Relaxed structures from a DFT study of Cu substituting for Al at the metastable form of the coincidence interface of Al-terminated θ-CuAl2(001) with N-terminated WC-type TaN(0001)

They can include metastable forms and reference structures, such as a clean host or a free molecule. Learned potentials proposed many of the starting structures, and made any amorphous part.

A slab (Al70Cu35N60Ta45), relaxed in r2SCAN with the first 48 atoms held:
210
Lattice="6.0007 6.0007 0 -12.0015 6.0007 0 0 0 35.68" pbc="T T F"
Ta 0.406 1.334 13.439
Ta 2.379 3.336 13.401
Ta -6.038 5.78 13.444
Ta -8.828 6.54 13.379
Ta -4.007 7.711 13.428
Ta -4.772 10.523 13.443
Ta -2.414 2.139 13.466
Ta -5.202 2.934 13.484
Ta -0.398 4.147 13.478
Ta -3.206 4.921 13.535
Ta 4.409 5.306 13.467
Ta 1.585 6.112 13.48
Ta -1.187 6.921 13.515
Ta -6.847 8.548 13.485
Ta -2.041 9.744 13.464
N 0.813 2.938 14.83
N -1.954 3.702 14.824
N -4.922 4.561 14.791
N -7.68 5.395 14.809
N 0.007 5.747 14.82
N -10.389 6.131 14.807
N -2.795 6.582 14.825
N -5.625 7.399 14.766
N 2.019 7.687 14.844
N -8.499 8.133 14.788
N -3.623 9.255 14.849
N -1.195 0.928 14.883
N 2.797 4.888 14.87
N -6.329 10.164 14.871
N -0.79 8.56 15.039
Al -6.528 4.344 15.823
Al -5.279 8.895 15.844
Al -0.747 2.615 15.869
Al 3.145 6.457 15.865
Al -8.827 6.557 15.943
Al -2.45 8.074 15.897
Al -5.905 11.74 15.856
Al 2.391 3.307 15.981
Cu -4.434 6.116 15.994
Al 0.831 8.003 16.276
Cu -2.296 4.646 16.617
Al 0.194 5.395 16.667
Al -6.345 6.666 17.546
Al -4.558 4.31 17.619
Cu -1.106 0.701 17.705
Cu -2.805 2.608 17.842
Cu -3.472 9.281 17.811
Cu -8.476 8.254 17.87
N -1.285 1.008 6.515
N 0.716 3.008 6.51
N -2.081 3.806 6.535
N -4.876 4.602 6.535
N 2.718 5.011 6.513
N -7.678 5.402 6.508
N -0.08 5.806 6.534
N -10.484 6.207 6.499
N -2.877 6.602 6.536
N -5.68 7.405 6.513
N 1.92 7.806 6.534
N -8.482 8.209 6.498
N -0.877 8.601 6.533
N -3.679 9.405 6.512
N -6.485 10.209 6.506
Ta 0.368 1.355 7.565
Ta -2.43 2.154 7.592
Ta -5.227 2.952 7.6
Ta 2.369 3.357 7.561
Ta -0.429 4.154 7.59
Ta -3.226 4.952 7.605
Ta 4.369 5.357 7.573
Ta -6.029 5.753 7.578
Ta 1.571 6.155 7.591
Ta -8.831 6.555 7.553
Ta -1.226 6.951 7.603
Ta -4.029 7.754 7.579
Ta -6.83 8.556 7.566
Ta -2.028 9.753 7.578
Ta -4.831 10.555 7.564
N -1.212 0.933 9.141
N 0.786 2.936 9.135
N 2.791 4.938 9.14
N -7.603 5.325 9.136
N -10.412 6.129 9.124
N -5.606 7.33 9.14
N -8.407 8.135 9.125
N -3.603 9.326 9.14
N -6.409 10.132 9.134
N -2.01 3.734 9.162
N -4.803 4.528 9.163
N -0.008 5.734 9.161
N -2.801 6.525 9.165
N 1.991 7.733 9.161
N -0.803 8.527 9.162
Ta 0.388 1.331 10.542
Ta 2.391 3.334 10.535
Ta -8.81 6.53 10.525
Ta -6.809 8.534 10.547
Ta -4.809 10.529 10.542
Ta -2.409 2.132 10.571
Ta -5.208 2.931 10.581
Ta -0.411 4.133 10.568
Ta -3.208 4.929 10.588
Ta 4.394 5.333 10.554
Ta -6.007 5.731 10.555
Ta 1.593 6.134 10.569
Ta -1.205 6.93 10.585
Ta -4.005 7.725 10.554
Ta -2.004 9.727 10.557
N -1.211 0.93 11.993
N 0.785 2.931 11.978
N -2.015 3.737 12.025
N -4.814 4.538 12.026
N 2.799 4.939 11.992
N -7.615 5.332 11.98
N -0.01 5.74 12.019
N -10.423 6.135 11.968
N -2.799 6.519 12.026
N -5.626 7.349 11.982
N 1.987 7.739 12.019
N -8.414 8.142 11.964
N -0.809 8.538 12.023
N -3.607 9.33 11.986
N -6.409 10.135 11.997
Cu 1.284 1.335 17.749
Cu 2.138 6.444 18.116
Cu -0.436 3.449 18.156
Cu -6.967 3.911 18.209
Cu -3.827 6.736 18.232
Cu -6.111 9.154 18.191
Al -8.815 5.562 18.458
Al 3.859 4.676 18.914
Al -2.371 4.811 19.211
Al -1.733 7.706 19.214
Al -5.537 11.469 19.301
Al 1.676 3.116 19.563
Al 0.246 5.749 19.557
Al -1.586 1.52 19.814
Al -4.366 2.584 19.779
Al -5.584 5.481 19.807
Al -7.299 7.504 19.885
Al -4.431 8.62 19.916
Cu -9.631 6.757 20.381
Cu -0.596 3.641 20.612
Cu -6.533 3.381 20.661
Cu 2.4 6.369 20.683
Cu -3.532 6.46 20.713
Cu -6.536 9.616 20.736
Al 0.366 1.509 21.722
Al -7.656 5.456 21.696
Al -1.518 5.615 21.903
Al 4.458 5.552 21.942
Al -2.586 8.566 21.889
Al -8.661 8.692 21.919
Al -4.518 10.507 21.875
Al -2.686 2.518 22.023
Al -4.514 4.412 22.029
Al 1.413 4.528 22.033
Al -5.687 7.406 22.048
Al 0.418 7.458 22.031
Cu -9.592 6.538 22.852
Cu -0.635 3.567 23.012
Cu -6.613 3.587 23.102
Cu -3.574 6.503 23.11
Cu 2.424 6.477 23.276
Cu -6.588 9.53 23.269
Al 1.327 2.45 24.048
Al -5.559 11.668 24.108
Al -1.49 1.552 24.233
Al -2.64 4.455 24.224
Al -8.678 4.626 24.181
Al -7.716 7.455 24.226
Al -1.572 7.573 24.179
Al -4.527 8.523 24.247
Al 3.279 4.31 24.341
Al -4.649 2.553 24.408
Al -5.632 5.613 24.355
Al 0.308 5.609 24.374
Cu -0.514 3.572 25.447
Cu -6.654 3.604 25.575
Cu -3.463 6.536 25.559
Al 2.55 6.471 25.839
Al -6.499 9.636 25.863
Cu 0.236 1.278 26.059
Cu -2.773 2.826 26.183
Al -9.448 8.17 26.349
Al -7.612 5.883 26.429
Al -3.031 9.037 26.413
Al -10.377 5.307 26.51
Cu -5.549 7.419 26.511
Cu -1.258 7.396 26.615
Al -4.685 4.646 26.841
Al -1.884 5.087 26.848
Cu 3.418 4.497 26.927
Cu 0.705 5.201 26.948
Cu 1.038 8.078 27.126
Cu -1.617 0.998 27.751
Al -0.506 3.165 27.931
Al -6.838 3.419 28.149
Al -3.475 6.846 28.151
Al -7.424 8.29 28.174
Al -6.648 10.913 28.392
Al 1.001 1.014 28.547
Al -4.754 9.152 28.486
Al -3.147 2.775 28.736
Al 2.326 6.091 28.693
Al 2.066 3.453 28.782
Al -8.893 5.153 28.78
Al -6.163 6.044 28.761
Al -0.38 6.652 28.842
Al -2.214 4.983 29.607

A slab (Al69Cu36N60Ta45), relaxed in r2SCAN with the first 48 atoms held:
210
Lattice="6.0007 6.0007 0 -12.0015 6.0007 0 0 0 35.68" pbc="T T F"
Ta 0.406 1.334 13.439
Ta 2.379 3.336 13.401
Ta -6.038 5.78 13.444
Ta -8.828 6.54 13.379
Ta -4.007 7.711 13.428
Ta -4.772 10.523 13.443
Ta -2.414 2.139 13.466
Ta -5.202 2.934 13.484
Ta -0.398 4.147 13.478
Ta -3.206 4.921 13.535
Ta 4.409 5.306 13.467
Ta 1.585 6.112 13.48
Ta -1.187 6.921 13.515
Ta -6.847 8.548 13.485
Ta -2.041 9.744 13.464
N 0.813 2.938 14.83
N -1.954 3.702 14.824
N -4.922 4.561 14.791
N -7.68 5.395 14.809
N 0.007 5.747 14.82
N -10.389 6.131 14.807
N -2.795 6.582 14.825
N -5.625 7.399 14.766
N 2.019 7.687 14.844
N -8.499 8.133 14.788
N -3.623 9.255 14.849
N -1.195 0.928 14.883
N 2.797 4.888 14.87
N -6.329 10.164 14.871
N -0.79 8.56 15.039
Al -6.528 4.344 15.823
Al -5.279 8.895 15.844
Al -0.747 2.615 15.869
Al 3.145 6.457 15.865
Al -8.827 6.557 15.943
Al -2.45 8.074 15.897
Al -5.905 11.74 15.856
Al 2.391 3.307 15.981
Cu -4.434 6.116 15.994
Al 0.831 8.003 16.276
Cu -2.296 4.646 16.617
Al 0.194 5.395 16.667
Al -6.345 6.666 17.546
Al -4.558 4.31 17.619
Cu -1.106 0.701 17.705
Cu -2.805 2.608 17.842
Cu -3.472 9.281 17.811
Cu -8.476 8.254 17.87
N -1.285 1.008 6.515
N 0.716 3.008 6.51
N -2.081 3.806 6.535
N -4.876 4.602 6.535
N 2.718 5.01 6.513
N -7.678 5.402 6.508
N -0.08 5.806 6.534
N -10.484 6.207 6.499
N -2.877 6.602 6.536
N -5.68 7.405 6.513
N 1.92 7.806 6.534
N -8.482 8.209 6.498
N -0.876 8.601 6.533
N -3.679 9.405 6.512
N -6.485 10.209 6.506
Ta 0.368 1.355 7.565
Ta -2.43 2.154 7.592
Ta -5.227 2.951 7.6
Ta 2.369 3.357 7.561
Ta -0.429 4.154 7.59
Ta -3.226 4.951 7.605
Ta 4.369 5.357 7.573
Ta -6.029 5.753 7.578
Ta 1.571 6.155 7.591
Ta -8.831 6.555 7.553
Ta -1.226 6.951 7.603
Ta -4.029 7.754 7.579
Ta -6.83 8.556 7.566
Ta -2.028 9.753 7.578
Ta -4.831 10.555 7.564
N -1.212 0.933 9.141
N 0.786 2.936 9.135
N 2.791 4.938 9.14
N -7.603 5.324 9.136
N -10.412 6.129 9.124
N -5.606 7.33 9.14
N -8.407 8.135 9.125
N -3.603 9.326 9.14
N -6.409 10.132 9.134
N -2.01 3.734 9.162
N -4.803 4.528 9.164
N -0.008 5.734 9.162
N -2.801 6.525 9.165
N 1.991 7.733 9.161
N -0.803 8.526 9.162
Ta 0.388 1.331 10.541
Ta 2.391 3.334 10.535
Ta -8.81 6.53 10.525
Ta -6.809 8.534 10.547
Ta -4.809 10.529 10.542
Ta -2.409 2.132 10.571
Ta -5.208 2.931 10.581
Ta -0.411 4.133 10.568
Ta -3.208 4.929 10.589
Ta 4.394 5.333 10.554
Ta -6.007 5.731 10.555
Ta 1.593 6.134 10.57
Ta -1.205 6.93 10.585
Ta -4.005 7.725 10.554
Ta -2.004 9.727 10.557
N -1.21 0.93 11.993
N 0.785 2.931 11.978
N -2.016 3.737 12.025
N -4.814 4.538 12.026
N 2.799 4.939 11.992
N -7.616 5.333 11.98
N -0.01 5.74 12.019
N -10.423 6.135 11.968
N -2.799 6.519 12.025
N -5.626 7.349 11.982
N 1.987 7.739 12.018
N -8.414 8.142 11.964
N -0.809 8.538 12.023
N -3.607 9.33 11.986
N -6.409 10.135 11.997
Cu 1.274 1.324 17.698
Cu 2.113 6.452 18.091
Cu -0.435 3.432 18.172
Cu -6.979 3.902 18.237
Cu -3.807 6.714 18.249
Cu -6.099 9.125 18.191
Al -8.842 5.576 18.503
Al 3.821 4.656 18.859
Al -2.38 4.772 19.244
Al -1.714 7.684 19.257
Al -5.55 11.487 19.323
Al 0.252 5.671 19.532
Al 1.675 2.952 19.6
Al -4.457 2.578 19.735
Al -1.56 1.524 19.804
Al -5.593 5.448 19.828
Al -7.351 7.447 19.905
Al -4.394 8.597 19.921
Cu -0.574 3.599 20.645
Cu 2.374 6.395 20.604
Cu -9.628 6.638 20.577
Cu -6.535 9.58 20.64
Cu -6.565 3.382 20.734
Cu -3.525 6.431 20.754
Al 0.363 1.491 21.82
Al -7.65 5.446 21.825
Al 4.399 5.5 21.753
Al -2.688 2.574 21.949
Al 1.448 4.484 21.947
Al -1.513 5.568 21.942
Al -4.469 10.485 21.856
Al -5.647 7.339 22.004
Al 0.385 7.413 21.989
Al -2.57 8.498 21.986
Al -8.703 8.59 21.991
Al -4.539 4.419 22.066
Cu -0.584 3.517 23.069
Cu 2.443 6.471 23.138
Cu -6.598 9.471 23.074
Cu -6.59 3.47 23.208
Cu -9.645 6.482 23.168
Cu -3.529 6.505 23.198
Al -5.877 11.636 23.848
Al -1.643 1.651 24.17
Al -8.637 4.407 24.215
Al 0.478 5.404 24.241
Al -7.549 7.432 24.173
Al -4.62 8.542 24.184
Al -4.58 2.516 24.307
Al 1.389 2.534 24.305
Al 3.456 4.41 24.283
Al -2.596 4.472 24.259
Al -5.599 5.548 24.378
Al -1.452 7.376 24.447
Cu -6.627 3.543 25.692
Cu -0.586 3.474 25.69
Al -10.073 6.201 25.722
Cu -3.644 6.677 25.657
Cu -6.3 9.893 25.69
Al 2.591 6.453 25.881
Cu -0.717 0.392 25.974
Cu -2.982 2.906 26.169
Cu 1.776 4.115 26.284
Cu -5.918 7.489 26.277
Al -7.603 5.691 26.444
Cu 0.152 5.971 26.544
Al -8.426 8.439 26.49
Al -3.716 9.305 26.533
Al -2.155 5.199 26.928
Al -4.917 4.92 27.042
Cu -1.692 7.669 26.952
Cu 0.894 1.879 27.28
Al 0.878 8.209 27.366
Cu 3.974 4.847 27.513
Al -5.576 11.443 27.921
Al -1.719 1.47 27.97
Al -0.188 3.891 28.27
Al -3.824 7.142 28.331
Al -6.358 8.986 28.289
Al -7.226 3.733 28.392
Al -9.189 6.539 28.534
Al 1.859 5.833 28.565
Al 2.477 3.239 28.804
Al -3.152 3.534 28.787
Al -6.451 6.383 28.791
Al -0.769 6.534 28.987
Al -3.807 9.832 29.189

A slab (Al70Cu35N60Ta45), relaxed in r2SCAN with the first 48 atoms held:
210
Lattice="6.0007 6.0007 0 -12.0015 6.0007 0 0 0 35.68" pbc="T T F"
Ta 0.406 1.334 13.439
Ta 2.379 3.336 13.401
Ta -6.038 5.78 13.444
Ta -8.828 6.54 13.379
Ta -4.007 7.711 13.428
Ta -4.772 10.523 13.443
Ta -2.414 2.139 13.466
Ta -5.202 2.934 13.484
Ta -0.398 4.147 13.478
Ta -3.206 4.921 13.535
Ta 4.409 5.306 13.467
Ta 1.585 6.112 13.48
Ta -1.187 6.921 13.515
Ta -6.847 8.548 13.485
Ta -2.041 9.744 13.464
N 0.813 2.938 14.83
N -1.954 3.702 14.824
N -4.922 4.561 14.791
N -7.68 5.395 14.809
N 0.007 5.747 14.82
N -10.389 6.131 14.807
N -2.795 6.582 14.825
N -5.625 7.399 14.766
N 2.019 7.687 14.844
N -8.499 8.133 14.788
N -3.623 9.255 14.849
N -1.195 0.928 14.883
N 2.797 4.888 14.87
N -6.329 10.164 14.871
N -0.79 8.56 15.039
Al -6.528 4.344 15.823
Al -5.279 8.895 15.844
Al -0.747 2.615 15.869
Al 3.145 6.457 15.865
Al -8.827 6.557 15.943
Al -2.45 8.074 15.897
Al -5.905 11.74 15.856
Al 2.391 3.307 15.981
Cu -4.434 6.116 15.994
Al 0.831 8.003 16.276
Cu -2.296 4.646 16.617
Al 0.194 5.395 16.667
Al -6.345 6.666 17.546
Al -4.558 4.31 17.619
Cu -1.106 0.701 17.705
Cu -2.805 2.608 17.842
Cu -3.472 9.281 17.811
Cu -8.476 8.254 17.87
N -1.286 1.008 6.515
N 0.716 3.008 6.51
N -2.082 3.806 6.535
N -4.877 4.602 6.535
N 2.717 5.01 6.513
N -7.678 5.402 6.508
N -0.08 5.806 6.534
N -10.485 6.207 6.499
N -2.878 6.602 6.536
N -5.68 7.404 6.512
N 1.92 7.806 6.534
N -8.483 8.209 6.498
N -0.877 8.601 6.533
N -3.679 9.404 6.512
N -6.485 10.209 6.506
Ta 0.368 1.355 7.565
Ta -2.43 2.154 7.592
Ta -5.227 2.952 7.6
Ta 2.369 3.357 7.561
Ta -0.429 4.154 7.589
Ta -3.226 4.951 7.605
Ta 4.369 5.357 7.573
Ta -6.029 5.753 7.578
Ta 1.571 6.155 7.591
Ta -8.831 6.556 7.553
Ta -1.226 6.951 7.603
Ta -4.029 7.754 7.578
Ta -6.83 8.556 7.566
Ta -2.028 9.753 7.578
Ta -4.832 10.555 7.564
N -1.212 0.933 9.141
N 0.786 2.936 9.135
N 2.791 4.938 9.14
N -7.603 5.325 9.136
N -10.412 6.129 9.124
N -5.606 7.33 9.14
N -8.407 8.135 9.124
N -3.603 9.326 9.14
N -6.409 10.132 9.134
N -2.01 3.734 9.162
N -4.803 4.528 9.164
N -0.008 5.734 9.162
N -2.801 6.525 9.165
N 1.991 7.733 9.161
N -0.803 8.526 9.162
Ta 0.388 1.331 10.541
Ta 2.391 3.334 10.535
Ta -8.81 6.53 10.524
Ta -6.809 8.534 10.546
Ta -4.809 10.529 10.542
Ta -2.409 2.132 10.571
Ta -5.208 2.931 10.581
Ta -0.41 4.133 10.568
Ta -3.208 4.929 10.588
Ta 4.394 5.333 10.554
Ta -6.007 5.731 10.555
Ta 1.593 6.134 10.57
Ta -1.205 6.93 10.585
Ta -4.005 7.725 10.554
Ta -2.004 9.727 10.557
N -1.21 0.93 11.993
N 0.785 2.931 11.978
N -2.016 3.737 12.025
N -4.814 4.538 12.026
N 2.799 4.939 11.992
N -7.616 5.333 11.98
N -0.01 5.74 12.019
N -10.423 6.135 11.968
N -2.799 6.519 12.025
N -5.626 7.349 11.982
N 1.987 7.739 12.019
N -8.414 8.142 11.964
N -0.809 8.538 12.023
N -3.607 9.33 11.986
N -6.409 10.135 11.997
Cu 1.275 1.313 17.701
Cu 2.12 6.449 18.093
Cu -0.437 3.436 18.168
Cu -6.977 3.905 18.235
Cu -3.811 6.72 18.248
Cu -6.097 9.131 18.2
Al -8.843 5.574 18.504
Al 3.827 4.653 18.879
Al -2.38 4.784 19.236
Al -1.718 7.689 19.257
Al -5.555 11.494 19.346
Al 0.25 5.683 19.527
Al 1.672 2.971 19.577
Al -4.451 2.591 19.739
Al -1.568 1.539 19.796
Al -5.588 5.454 19.827
Al -7.338 7.462 19.9
Al -4.391 8.606 19.928
Cu -0.582 3.614 20.639
Cu 2.369 6.409 20.609
Cu -9.619 6.653 20.566
Cu -6.564 3.387 20.727
Cu -6.524 9.58 20.681
Cu -3.526 6.436 20.757
Al 4.4 5.515 21.736
Al 0.377 1.529 21.781
Al -7.64 5.459 21.804
Al -2.69 2.584 21.948
Al 1.439 4.485 21.94
Al -1.518 5.57 21.946
Al -4.458 10.489 21.872
Al -5.651 7.36 22.017
Al 0.377 7.419 21.991
Al -2.558 8.492 21.975
Al -8.681 8.594 21.977
Al -4.541 4.421 22.065
Cu -0.594 3.522 23.071
Cu 2.434 6.479 23.139
Cu -6.588 3.476 23.199
Cu -9.637 6.498 23.159
Cu -3.532 6.494 23.2
Cu -6.581 9.51 23.158
Al -5.896 11.757 23.788
Al -1.689 1.699 24.201
Al 3.308 4.343 24.187
Al -8.618 4.453 24.174
Al 0.459 5.404 24.24
Al -7.563 7.434 24.198
Al -4.55 8.522 24.182
Al -4.592 2.527 24.314
Al -2.596 4.486 24.291
Al 1.302 2.46 24.367
Al -5.608 5.553 24.387
Al -1.467 7.392 24.442
Cu -0.611 3.485 25.737
Cu -6.68 3.556 25.697
Cu -3.654 6.662 25.672
Al -6.299 9.959 25.744
Al -10.116 6.11 25.785
Al 2.597 6.432 25.862
Cu -0.654 0.465 25.976
Cu -2.998 2.894 26.185
Cu 1.77 4.114 26.291
Cu -5.921 7.564 26.34
Al -7.6 5.716 26.47
Al -8.514 8.387 26.511
Al -3.471 9.314 26.489
Cu 0.136 5.925 26.55
Al -4.928 4.907 27.043
Al -2.187 5.176 27.008
Cu -1.656 7.616 26.954
Cu 0.927 1.9 27.327
Al 0.854 8.182 27.296
Cu 3.969 4.896 27.485
Al -1.705 1.502 27.992
Al -5.655 11.553 28.094
Al -0.161 3.915 28.314
Al -3.87 7.194 28.287
Al -7.209 3.709 28.41
Al -6.495 9.017 28.428
Al 1.875 5.873 28.564
Al -9.173 6.55 28.585
Al 2.521 3.275 28.848
Al -3.246 3.481 28.816
Al -6.443 6.386 28.816
Al -0.73 6.552 29.006
Al -3.837 9.843 29.122

A slab (Al69Cu36N60Ta45), relaxed in r2SCAN with the first 48 atoms held:
210
Lattice="6.0007 6.0007 0 -12.0015 6.0007 0 0 0 35.68" pbc="T T F"
Ta 0.406 1.334 13.439
Ta 2.379 3.336 13.401
Ta -6.038 5.78 13.444
Ta -8.828 6.54 13.379
Ta -4.007 7.711 13.428
Ta -4.772 10.523 13.443
Ta -2.414 2.139 13.466
Ta -5.202 2.934 13.484
Ta -0.398 4.147 13.478
Ta -3.206 4.921 13.535
Ta 4.409 5.306 13.467
Ta 1.585 6.112 13.48
Ta -1.187 6.921 13.515
Ta -6.847 8.548 13.485
Ta -2.041 9.744 13.464
N 0.813 2.938 14.83
N -1.954 3.702 14.824
N -4.922 4.561 14.791
N -7.68 5.395 14.809
N 0.007 5.747 14.82
N -10.389 6.131 14.807
N -2.795 6.582 14.825
N -5.625 7.399 14.766
N 2.019 7.687 14.844
N -8.499 8.133 14.788
N -3.623 9.255 14.849
N -1.195 0.928 14.883
N 2.797 4.888 14.87
N -6.329 10.164 14.871
N -0.79 8.56 15.039
Al -6.528 4.344 15.823
Al -5.279 8.895 15.844
Al -0.747 2.615 15.869
Al 3.145 6.457 15.865
Al -8.827 6.557 15.943
Al -2.45 8.074 15.897
Al -5.905 11.74 15.856
Al 2.391 3.307 15.981
Cu -4.434 6.116 15.994
Al 0.831 8.003 16.276
Cu -2.296 4.646 16.617
Al 0.194 5.395 16.667
Al -6.345 6.666 17.546
Al -4.558 4.31 17.619
Cu -1.106 0.701 17.705
Cu -2.805 2.608 17.842
Cu -3.472 9.281 17.811
Cu -8.476 8.254 17.87
N -1.285 1.008 6.515
N 0.716 3.008 6.51
N -2.081 3.806 6.535
N -4.876 4.602 6.535
N 2.718 5.01 6.513
N -7.678 5.402 6.508
N -0.08 5.806 6.534
N -10.485 6.207 6.499
N -2.877 6.602 6.536
N -5.68 7.405 6.512
N 1.92 7.806 6.534
N -8.482 8.209 6.498
N -0.876 8.601 6.533
N -3.679 9.405 6.512
N -6.485 10.209 6.506
Ta 0.368 1.355 7.565
Ta -2.43 2.154 7.592
Ta -5.227 2.951 7.6
Ta 2.369 3.357 7.561
Ta -0.429 4.154 7.59
Ta -3.226 4.951 7.605
Ta 4.369 5.357 7.573
Ta -6.029 5.753 7.578
Ta 1.571 6.155 7.591
Ta -8.831 6.555 7.553
Ta -1.226 6.951 7.603
Ta -4.029 7.754 7.578
Ta -6.83 8.556 7.566
Ta -2.028 9.753 7.578
Ta -4.831 10.555 7.564
N -1.212 0.933 9.141
N 0.786 2.935 9.135
N 2.791 4.938 9.14
N -7.603 5.324 9.136
N -10.412 6.129 9.124
N -5.606 7.33 9.14
N -8.407 8.135 9.124
N -3.603 9.326 9.14
N -6.409 10.132 9.134
N -2.01 3.733 9.162
N -4.803 4.528 9.163
N -0.008 5.734 9.161
N -2.801 6.525 9.165
N 1.991 7.733 9.161
N -0.803 8.526 9.162
Ta 0.388 1.331 10.542
Ta 2.391 3.334 10.535
Ta -8.81 6.53 10.525
Ta -6.809 8.534 10.546
Ta -4.809 10.529 10.542
Ta -2.409 2.132 10.571
Ta -5.208 2.931 10.581
Ta -0.41 4.133 10.568
Ta -3.208 4.929 10.588
Ta 4.394 5.333 10.554
Ta -6.007 5.731 10.555
Ta 1.593 6.134 10.569
Ta -1.205 6.93 10.585
Ta -4.005 7.725 10.554
Ta -2.004 9.727 10.557
N -1.21 0.93 11.993
N 0.785 2.931 11.978
N -2.016 3.737 12.025
N -4.814 4.537 12.026
N 2.799 4.939 11.992
N -7.615 5.333 11.98
N -0.01 5.74 12.019
N -10.423 6.135 11.968
N -2.799 6.518 12.026
N -5.626 7.349 11.982
N 1.987 7.739 12.018
N -8.414 8.142 11.964
N -0.809 8.538 12.023
N -3.607 9.33 11.986
N -6.409 10.135 11.997
Cu 1.277 1.329 17.72
Cu 2.099 6.449 18.08
Cu -0.444 3.447 18.171
Cu -6.967 3.885 18.23
Cu -3.828 6.736 18.247
Cu -6.101 9.134 18.198
Al -8.823 5.569 18.511
Al 3.816 4.665 18.894
Al -2.398 4.769 19.253
Al -1.727 7.687 19.264
Al -5.536 11.477 19.31
Al 0.233 5.693 19.542
Al 1.653 2.992 19.593
Al -4.507 2.558 19.708
Al -1.537 1.545 19.804
Al -5.613 5.468 19.82
Al -7.35 7.467 19.898
Al -4.356 8.697 19.929
Cu 2.385 6.403 20.588
Cu -9.643 6.656 20.553
Cu -6.601 3.405 20.728
Cu -0.601 3.615 20.659
Cu -3.528 6.457 20.729
Cu -6.53 9.601 20.669
Al -7.683 5.452 21.844
Al 4.48 5.585 21.794
Al 0.389 1.515 21.877
Al -2.708 2.56 21.948
Al 1.355 4.524 21.94
Al -1.54 5.564 21.949
Al -5.582 7.409 21.947
Al -8.725 8.634 21.902
Al -4.549 4.388 22.02
Al 0.343 7.444 21.987
Al -2.62 8.52 22.004
Al -4.512 10.53 21.975
Cu -0.626 3.511 23.095
Cu 2.349 6.5 23.104
Cu -6.586 9.538 23.131
Cu -6.68 3.485 23.185
Cu -9.613 6.527 23.164
Cu -3.558 6.479 23.162
Al 3.279 4.422 23.93
Al -7.413 7.342 23.887
Al -1.645 1.528 24.138
Al -2.707 4.373 24.248
Al -5.741 11.643 24.181
Al 1.386 2.469 24.312
Al -5.594 5.425 24.262
Al 0.321 5.447 24.346
Al -4.58 8.556 24.272
Al -4.681 2.459 24.407
Al -1.606 7.461 24.436
Al -8.749 4.571 24.533
Cu -0.54 3.349 25.59
Cu -3.683 6.597 25.64
Cu -6.705 3.495 25.66
Al 2.526 6.301 25.806
Al -6.882 9.534 25.796
Cu -6.129 7.116 26.001
Cu 2.654 3.744 26.117
Al -8.703 7.144 26.12
Cu -2.875 2.755 26.265
Cu 0.187 7.091 26.284
Cu -0.977 0.818 26.356
Al -1.708 5.308 26.538
Al -4.681 4.571 26.62
Al -4.843 11.299 26.664
Cu 1.105 2.056 27.011
Cu -2.071 7.912 27.091
Al -4.447 8.635 27.089
Cu 0.748 4.797 27.314
Al -8.106 4.612 27.353
Al 3.715 5.402 28.04
Al -0.947 2.998 28.099
Al -0.124 8.843 28.227
Al -3.469 6.341 28.378
Cu -9.423 6.495 28.395
Al -6.91 7.042 28.395
Al -9.005 8.891 28.445
Al 1.686 6.928 28.503
Al -6.418 9.673 28.714
Al 0.064 0.53 28.827
Al -3.45 3.504 28.77
Al -0.796 6.185 28.84
Al -4.028 10.34 29.317
Al -5.548 5.079 29.414
